Relaxed structures from a DFT study of interstitial Cu at the As core of the 90° Shockley partial in GaAs (F-43m)

They can include metastable forms and reference structures, such as a clean host or a free molecule. Learned potentials proposed many of the starting structures, and made any amorphous part.

The defect in the dipole's cell (As288CuGa288, charge +1), relaxed in r2SCAN:
577
Lattice="19.6274 -19.6999 0.0151 21.968 19.6999 -0.0305 0 0 16.0337" pbc="T T T"
As 20.436 -16.825 0.011
Ga 22.728 -15.997 0.011
As 15.687 -13.529 0.011
As 22.627 -13.54 0.008
Ga 18.011 -12.707 0.012
As 10.982 -10.251 0.02
As 17.973 -10.248 0.008
Ga 20.294 -9.434 0.006
As 20.324 -6.976 0.007
As 27.201 -6.994 0.002
Ga 22.64 -6.156 0.004
Ga 29.504 -6.21 0.023
Ga 8.596 -6.112 0.017
Ga 15.706 -6.138 0
As 36.237 -3.805 -0.005
As 8.504 -3.657 0.017
As 22.757 -3.695 0.003
As 29.564 -3.748 0.021
Ga 3.812 -2.864 0.014
Ga 18.189 -2.868 0.001
Ga 25.072 -2.869 0
As 18.531 -0.424 0
Ga 1.111 0.416 0.022
As 35.468 2.823 0.015
As 21.135 2.871 -0.005
As 14.357 2.998 -0.01
Ga 16.637 3.749 -0.001
Ga 23.46 3.711 -0.005
Ga 37.777 3.714 -0.005
As 30.602 6.1 0.023
As 16.709 6.183 0.004
As 23.575 6.165 -0.003
Ga 19 6.99 -0.003
Ga 25.899 6.985 0.005
Ga 32.943 6.962 -0.001
As 12.133 9.406 -0.013
As 19.022 9.436 0.002
As 25.943 9.443 -0.002
Ga 14.428 10.199 0.023
Ga 21.317 10.265 -0.007
Ga 28.267 10.272 0.012
As 21.281 12.72 -0.009
As 28.246 12.732 -0.006
Ga 16.692 13.454 -0.007
Ga 23.583 13.545 -0.013
As 23.475 16 -0.021
Ga 18.857 16.795 -0.017
As 3.45 -0.415 0.077
Ga 7.91 0.397 0.058
Ga 30.537 3.615 0.095
As 14.405 12.641 0.066
Ga 31.877 -3.037 0.231
Ga 13.886 0.616 0.269
As 32.462 -0.668 0.828
Ga 11.643 0.607 1.303
As 34.764 -0.634 1.779
Ga 12.181 -6.047 1.942
As 12.242 -3.567 1.851
Ga 24.308 0.427 1.941
As 10.969 2.928 1.895
Ga 8.705 7.005 1.945
As 16.994 -16.816 2.017
Ga 19.298 -15.983 2.018
As 19.176 -13.532 2.012
As 26.047 -13.509 1.988
Ga 14.48 -12.739 2.015
Ga 21.483 -12.715 2.01
As 14.47 -10.259 2.008
As 21.443 -10.26 2.007
As 28.306 -10.263 1.989
Ga 30.615 -9.518 2.002
Ga 9.817 -9.383 2.028
Ga 16.806 -9.431 2.014
Ga 23.744 -9.436 2.007
As 30.607 -7.089 2.01
As 16.842 -6.964 2.019
As 23.769 -6.983 2.006
As 9.83 -6.894 2.015
Ga 19.178 -6.153 2.012
Ga 26.073 -6.179 2.003
As 5.025 -3.667 2.026
As 19.303 -3.693 2.018
As 26.163 -3.72 2.001
Ga 35.123 -3.058 2.022
Ga 21.637 -2.859 2.004
Ga 28.465 -2.937 2.018
Ga 14.684 -2.809 1.978
As 28.789 -0.478 1.958
As 21.96 -0.41 1.988
Ga 17.497 0.41 2.031
Ga 39.288 0.432 1.977
As 4.241 2.87 1.999
As 17.712 2.867 2.003
As 24.625 2.874 1.987
Ga 34.163 3.58 2.006
Ga 20.011 3.699 2.002
Ga 26.99 3.68 2.002
Ga 6.495 3.75 1.96
Ga 13.21 3.816 1.968
As 27.082 6.145 1.999
As 34.105 6.078 1.993
As 13.269 6.235 2.001
As 20.123 6.154 2.002
Ga 29.43 6.949 2.035
Ga 15.572 6.98 2.008
Ga 22.428 6.991 2.002
As 15.581 9.416 2.023
As 22.469 9.447 2
As 29.463 9.434 2.009
Ga 17.87 10.235 2.008
Ga 24.781 10.277 2
As 17.834 12.682 2.009
As 24.76 12.735 1.995
Ga 20.118 13.521 1.997
Ga 27.077 13.575 2.001
As 20.01 15.975 1.987
Ga 22.289 16.816 1.982
As 21.967 19.273 1.988
Ga 32.895 -6.324 2.119
Ga 7.347 -2.79 2.063
As 15.209 -0.4 2.059
Ga 4.651 0.423 2.065
As 31.705 2.774 2.128
As 32.869 -3.895 2.247
As 7.033 -0.339 2.203
Ga 31.024 0.406 2.479
As 11.755 -0.362 3.632
Ga 11.193 -2.75 3.912
As 38.095 -0.431 3.921
Ga 27.638 0.405 3.906
Ga 35.725 0.417 3.89
Ga 9.859 3.797 3.924
As 9.847 6.229 3.942
As 20.447 -16.824 4.02
Ga 22.739 -15.995 4.022
As 15.682 -13.539 4.014
As 22.623 -13.545 4.014
Ga 18.008 -12.715 4.014
Ga 24.914 -12.725 4.007
As 10.983 -10.256 4.023
As 17.975 -10.258 4.013
As 24.867 -10.278 4.008
Ga 27.161 -9.485 3.998
Ga 13.308 -9.382 4.003
Ga 20.295 -9.441 4.011
As 20.328 -6.984 4.01
As 27.158 -7.049 4.006
As 13.325 -6.896 3.982
Ga 29.466 -6.343 4.012
Ga 22.64 -6.156 4.007
Ga 15.683 -6.107 4.02
Ga 8.674 -5.997 4.025
As 29.459 -3.925 4.001
As 36.25 -3.781 4.043
As 22.757 -3.7 4.003
As 15.777 -3.642 4.03
As 8.701 -3.492 4.03
Ga 3.787 -2.875 4.019
Ga 25.068 -2.878 3.999
Ga 18.158 -2.849 4.018
As 3.447 -0.422 4.019
As 25.341 -0.423 3.974
Ga 1.134 0.422 3.998
Ga 14.052 0.394 4.046
Ga 20.861 0.421 4.024
As 28.142 2.83 4.019
As 14.282 2.868 3.956
As 21.145 2.872 4.002
As 35.422 2.858 3.994
As 7.575 2.995 3.989
Ga 16.575 3.682 4
Ga 23.472 3.708 3.992
Ga 37.763 3.705 3.978
As 16.678 6.136 4.011
As 23.59 6.168 3.998
Ga 12.136 7.01 4.003
Ga 18.975 6.96 4.005
Ga 25.916 6.996 3.998
Ga 32.942 6.954 4.003
As 12.129 9.438 4.01
As 19.009 9.411 4.008
As 25.966 9.463 3.999
Ga 14.44 10.18 4.039
Ga 21.304 10.251 4.004
Ga 28.297 10.307 4.004
As 21.272 12.706 4.001
As 28.306 12.789 3.997
Ga 16.694 13.469 4.024
Ga 23.572 13.535 3.996
As 23.458 15.988 3.988
Ga 18.861 16.815 3.985
As 18.517 -0.406 4.076
Ga 30.559 3.624 4.115
As 30.595 6.106 4.066
As 14.429 12.609 4.081
Ga 31.67 -3.057 4.237
Ga 8.071 0.607 4.289
As 31.145 -0.65 4.774
Ga 10.309 0.597 5.327
As 28.842 -0.628 5.766
As 34.796 -0.479 5.926
Ga 39.264 0.422 5.934
As 10.94 2.92 5.906
As 16.968 -16.823 6.015
Ga 19.282 -15.994 6.02
As 19.167 -13.54 6.021
As 26.046 -13.507 6.025
Ga 14.518 -12.693 6.016
Ga 21.476 -12.724 6.02
As 21.434 -10.268 6.018
As 28.309 -10.264 6.002
As 14.489 -10.229 6.004
Ga 30.61 -9.493 6.03
Ga 9.818 -9.385 6.025
Ga 16.823 -9.42 6.014
Ga 23.735 -9.447 6.01
As 30.605 -7.061 6.038
As 16.856 -6.962 6.009
As 23.755 -6.997 6.013
As 9.829 -6.897 6.027
Ga 19.19 -6.152 6.013
Ga 26.058 -6.21 6.011
Ga 12.177 -6.048 6.006
As 26.122 -3.762 6.01
As 5.001 -3.697 6.014
As 19.315 -3.697 6.008
As 12.229 -3.563 6.005
Ga 28.418 -3.034 5.982
Ga 21.648 -2.866 6.009
Ga 35.086 -2.948 6.019
Ga 7.308 -2.81 6.014
As 21.979 -0.418 6.017
Ga 24.292 0.439 5.992
As 4.237 2.876 6.014
As 17.689 2.864 6.01
As 24.606 2.884 6.003
Ga 13.23 3.709 5.97
Ga 20.002 3.688 6.001
Ga 26.955 3.706 5.984
Ga 34.246 3.703 6.032
Ga 6.502 3.753 6.019
As 20.118 6.146 6.008
As 13.255 6.159 5.992
As 27.071 6.165 6.009
As 34.16 6.161 6.004
Ga 8.71 6.996 5.963
Ga 15.552 6.952 6.018
Ga 22.425 6.98 6.001
Ga 29.411 6.986 6.035
As 15.575 9.394 6.041
As 22.466 9.437 6.005
As 29.455 9.459 6.017
Ga 17.868 10.215 6.014
Ga 24.778 10.263 6.001
As 17.843 12.661 6.016
As 24.75 12.72 5.998
Ga 20.119 13.527 6.004
Ga 27.065 13.552 5.993
As 20.012 15.985 5.994
Ga 22.293 16.826 5.992
As 21.983 19.286 5.969
Ga 32.901 -6.306 6.089
Ga 14.64 -2.78 6.056
As 6.752 -0.402 6.095
Ga 4.473 0.414 6.057
Ga 17.319 0.419 6.072
As 31.915 2.83 6.13
As 32.876 -3.869 6.161
As 14.928 -0.331 6.198
Ga 32.568 0.451 6.415
As 10.2 -0.388 7.637
Ga 10.816 -2.773 7.912
As 25.486 -0.425 7.936
Ga 27.868 0.407 7.883
Ga 35.941 0.394 7.887
Ga 9.874 3.767 7.926
As 20.436 -16.825 8.027
Ga 22.729 -15.997 8.027
As 15.69 -13.525 8.023
As 22.627 -13.54 8.024
Ga 18.013 -12.705 8.027
Ga 24.909 -12.682 8.017
As 10.982 -10.244 8.033
As 17.974 -10.247 8.024
As 24.879 -10.239 8.016
Ga 13.32 -9.409 8.012
Ga 20.295 -9.434 8.022
Ga 27.183 -9.444 8.005
As 20.325 -6.975 8.023
As 27.2 -6.995 8.016
As 13.357 -6.939 7.989
Ga 22.641 -6.156 8.019
Ga 29.504 -6.216 8.034
Ga 8.597 -6.111 8.032
Ga 15.707 -6.137 8.016
As 29.559 -3.754 8.023
As 36.232 -3.796 8.007
As 8.505 -3.657 8.034
As 15.832 -3.682 8.012
As 22.758 -3.694 8.017
Ga 3.813 -2.864 8.032
Ga 18.19 -2.868 8.017
Ga 25.075 -2.87 8.007
As 18.53 -0.424 8.017
As 38.233 -0.436 7.969
Ga 1.111 0.417 8.042
Ga 20.848 0.422 8
As 28.151 2.85 7.972
As 35.459 2.833 8.011
As 7.631 2.877 8
As 21.129 2.871 8.009
As 14.357 2.998 8.007
Ga 30.528 3.636 8.025
Ga 16.637 3.748 8.017
Ga 23.452 3.713 7.999
Ga 37.774 3.719 8.002
As 30.599 6.117 8.035
As 9.841 6.202 7.962
As 16.709 6.183 8.023
As 23.574 6.166 8.011
Ga 12.138 6.975 7.993
Ga 19 6.989 8.015
Ga 25.898 6.987 8.008
Ga 32.944 6.971 8.004
As 12.133 9.408 8.005
As 19.023 9.435 8.021
As 25.943 9.444 8.011
Ga 14.429 10.197 8.043
Ga 21.317 10.265 8.01
Ga 28.265 10.276 8.016
As 21.282 12.72 8.009
As 28.245 12.735 8.007
Ga 16.689 13.46 8.01
Ga 23.583 13.546 8.005
As 23.476 16 7.997
Ga 18.855 16.799 7.998
As 3.45 -0.415 8.096
Ga 7.91 0.397 8.075
As 14.406 12.639 8.085
Ga 31.871 -3.048 8.214
Ga 13.886 0.616 8.286
As 32.479 -0.655 8.672
Ga 11.643 0.607 9.32
As 34.735 -0.61 9.769
As 12.243 -3.566 9.868
Ga 24.314 0.426 9.949
As 10.969 2.928 9.912
As 16.991 -16.814 10.027
Ga 19.298 -15.982 10.032
As 19.176 -13.531 10.029
As 26.048 -13.508 10.005
Ga 14.497 -12.725 10.03
Ga 21.483 -12.715 10.026
As 21.442 -10.261 10.024
As 28.307 -10.261 10.006
As 14.475 -10.249 10.024
Ga 30.615 -9.513 10.02
Ga 9.821 -9.379 10.041
Ga 16.812 -9.425 10.031
Ga 23.744 -9.438 10.024
As 30.604 -7.081 10.028
As 16.844 -6.96 10.035
As 23.767 -6.985 10.023
As 9.831 -6.891 10.032
Ga 19.181 -6.151 10.029
Ga 26.07 -6.185 10.018
Ga 12.182 -6.045 9.959
As 5.026 -3.667 10.044
As 19.305 -3.691 10.034
As 26.153 -3.726 10.015
Ga 28.457 -2.968 10.022
Ga 35.118 -3.034 10.028
Ga 21.64 -2.859 10.019
Ga 14.686 -2.808 9.995
As 28.741 -0.503 9.963
As 21.965 -0.41 10.002
Ga 17.498 0.41 10.048
Ga 39.276 0.433 9.992
As 4.241 2.871 10.016
As 17.712 2.867 10.021
As 24.607 2.875 9.996
Ga 34.211 3.619 10.015
Ga 20.011 3.699 10.019
Ga 26.959 3.687 9.986
Ga 6.495 3.751 9.977
Ga 13.211 3.817 9.986
As 34.121 6.103 10
As 13.269 6.235 10.018
As 20.124 6.153 10.019
As 27.076 6.151 10.009
Ga 8.705 7.006 9.962
Ga 15.572 6.981 10.027
Ga 22.428 6.991 10.017
Ga 29.413 6.981 10.023
As 15.581 9.417 10.043
As 22.47 9.447 10.017
As 29.459 9.456 10.021
Ga 17.869 10.237 10.025
Ga 24.782 10.277 10.015
As 17.833 12.685 10.025
As 24.761 12.735 10.012
Ga 20.117 13.523 10.014
Ga 27.078 13.574 10.017
As 20.007 15.977 10.002
Ga 22.287 16.817 9.999
As 21.96 19.273 10.005
Ga 32.891 -6.315 10.132
Ga 7.348 -2.79 10.081
As 15.21 -0.399 10.077
Ga 4.652 0.423 10.083
As 31.738 2.821 10.088
As 32.864 -3.875 10.243
As 7.033 -0.339 10.22
Ga 30.986 0.344 10.248
As 11.755 -0.362 11.649
Ga 11.194 -2.749 11.93
As 38.077 -0.43 11.935
Ga 27.643 0.401 11.935
Ga 35.698 0.417 11.917
Ga 9.859 3.798 11.941
As 20.445 -16.823 12.035
Ga 22.738 -15.995 12.038
As 15.685 -13.538 12.031
As 22.623 -13.544 12.031
Ga 18.011 -12.714 12.031
Ga 24.914 -12.724 12.024
As 17.976 -10.257 12.03
As 24.868 -10.276 12.025
As 10.988 -10.246 12.042
Ga 27.163 -9.481 12.015
Ga 13.315 -9.376 12.022
Ga 20.296 -9.44 12.028
As 20.329 -6.983 12.027
As 27.159 -7.044 12.024
As 13.328 -6.891 11.999
Ga 29.467 -6.335 12.033
Ga 22.641 -6.156 12.025
Ga 15.686 -6.105 12.038
Ga 8.675 -5.997 12.043
As 29.451 -3.91 12.028
As 22.758 -3.699 12.021
As 15.779 -3.641 12.047
As 8.702 -3.492 12.048
Ga 3.786 -2.876 12.036
Ga 25.07 -2.878 12.018
Ga 18.16 -2.848 12.035
As 3.446 -0.422 12.035
As 25.342 -0.419 11.991
Ga 1.131 0.422 12.013
Ga 20.865 0.421 12.04
As 28.091 2.846 12.021
As 14.283 2.868 11.973
As 21.146 2.872 12.02
As 35.433 2.861 12.008
As 7.575 2.996 12.006
Ga 16.576 3.681 12.018
Ga 23.47 3.709 12.012
Ga 37.776 3.706 11.995
Ga 30.421 3.797 11.979
As 16.679 6.136 12.028
As 9.847 6.23 11.959
As 23.589 6.168 12.015
Ga 12.136 7.012 12.02
Ga 18.976 6.96 12.022
Ga 25.913 6.999 12.014
Ga 32.985 6.969 12.021
As 12.129 9.441 12.027
As 19.01 9.412 12.023
As 25.966 9.465 12.015
Ga 21.305 10.251 12.021
Ga 28.295 10.311 12.025
As 21.272 12.706 12.017
As 28.306 12.791 12.015
Ga 16.69 13.476 12.036
Ga 23.572 13.534 12.013
As 23.457 15.987 12.004
Ga 18.856 16.816 12
As 36.241 -3.772 12.052
As 18.52 -0.406 12.092
Ga 14.053 0.394 12.064
As 30.599 6.203 12.081
Ga 14.437 10.189 12.055
As 14.423 12.621 12.097
Ga 31.673 -3.075 12.241
Cu 31.404 1.582 12.237
Ga 8.072 0.607 12.305
As 31.125 -0.668 12.972
Ga 10.31 0.597 13.344
As 28.798 -0.622 13.83
As 10.94 2.92 13.922
As 16.968 -16.824 14.036
Ga 19.282 -15.995 14.038
As 19.166 -13.54 14.039
As 26.046 -13.506 14.042
Ga 14.522 -12.695 14.037
Ga 21.476 -12.724 14.037
As 21.433 -10.269 14.035
As 28.309 -10.262 14.019
As 14.49 -10.23 14.023
Ga 30.61 -9.489 14.047
Ga 9.82 -9.385 14.049
Ga 16.823 -9.421 14.032
Ga 23.735 -9.448 14.028
As 16.857 -6.963 14.027
As 23.753 -6.998 14.031
As 9.829 -6.897 14.045
Ga 19.19 -6.152 14.03
Ga 26.056 -6.212 14.031
Ga 12.178 -6.048 14.025
As 26.115 -3.764 14.033
As 5.001 -3.697 14.031
As 19.316 -3.697 14.026
As 12.23 -3.563 14.022
Ga 28.408 -3.037 14.022
Ga 35.093 -2.954 14.044
Ga 21.649 -2.865 14.027
Ga 7.308 -2.81 14.03
As 34.792 -0.494 13.966
As 21.982 -0.418 14.035
Ga 24.295 0.438 14.017
Ga 39.257 0.42 13.95
As 4.237 2.876 14.031
As 17.691 2.863 14.028
As 24.605 2.884 14.023
Ga 13.23 3.709 13.986
Ga 20.005 3.688 14.021
Ga 26.948 3.715 14.027
Ga 6.502 3.754 14.036
As 20.119 6.146 14.025
As 13.256 6.159 14.007
As 27.064 6.17 14.028
As 34.165 6.153 14.031
Ga 8.71 6.997 13.98
Ga 15.552 6.954 14.033
Ga 22.427 6.979 14.021
As 22.466 9.436 14.023
As 29.454 9.465 14.04
Ga 17.867 10.216 14.028
Ga 24.778 10.262 14.021
As 17.841 12.663 14.027
As 24.75 12.719 14.016
Ga 20.118 13.527 14.019
Ga 27.065 13.551 14.013
As 20.009 15.986 14.008
Ga 22.291 16.826 14.007
As 21.979 19.285 13.983
As 30.604 -7.056 14.058
Ga 32.897 -6.292 14.109
Ga 14.641 -2.78 14.073
As 6.752 -0.402 14.111
Ga 4.473 0.414 14.072
Ga 17.321 0.419 14.089
Ga 34.288 3.693 14.056
Ga 29.397 6.996 14.088
As 15.574 9.397 14.054
As 32.871 -3.849 14.189
As 14.93 -0.331 14.214
As 31.977 2.79 14.233
Ga 32.603 0.401 14.637
As 10.199 -0.389 15.653
Ga 10.816 -2.774 15.93
Ga 27.856 0.414 15.948
Ga 35.948 0.383 15.92
Ga 9.873 3.767 15.942
Ga 24.909 -12.682 16.034
As 24.88 -10.238 16.034
Ga 13.318 -9.412 16.031
Ga 27.184 -9.443 16.023
As 13.356 -6.941 16.007
As 15.831 -3.683 16.029
As 25.481 -0.424 15.966
As 38.24 -0.44 15.99
Ga 20.848 0.422 16.018
As 7.63 2.877 16.016
As 28.154 2.852 15.999
As 9.841 6.201 15.978
Ga 12.138 6.974 16.009
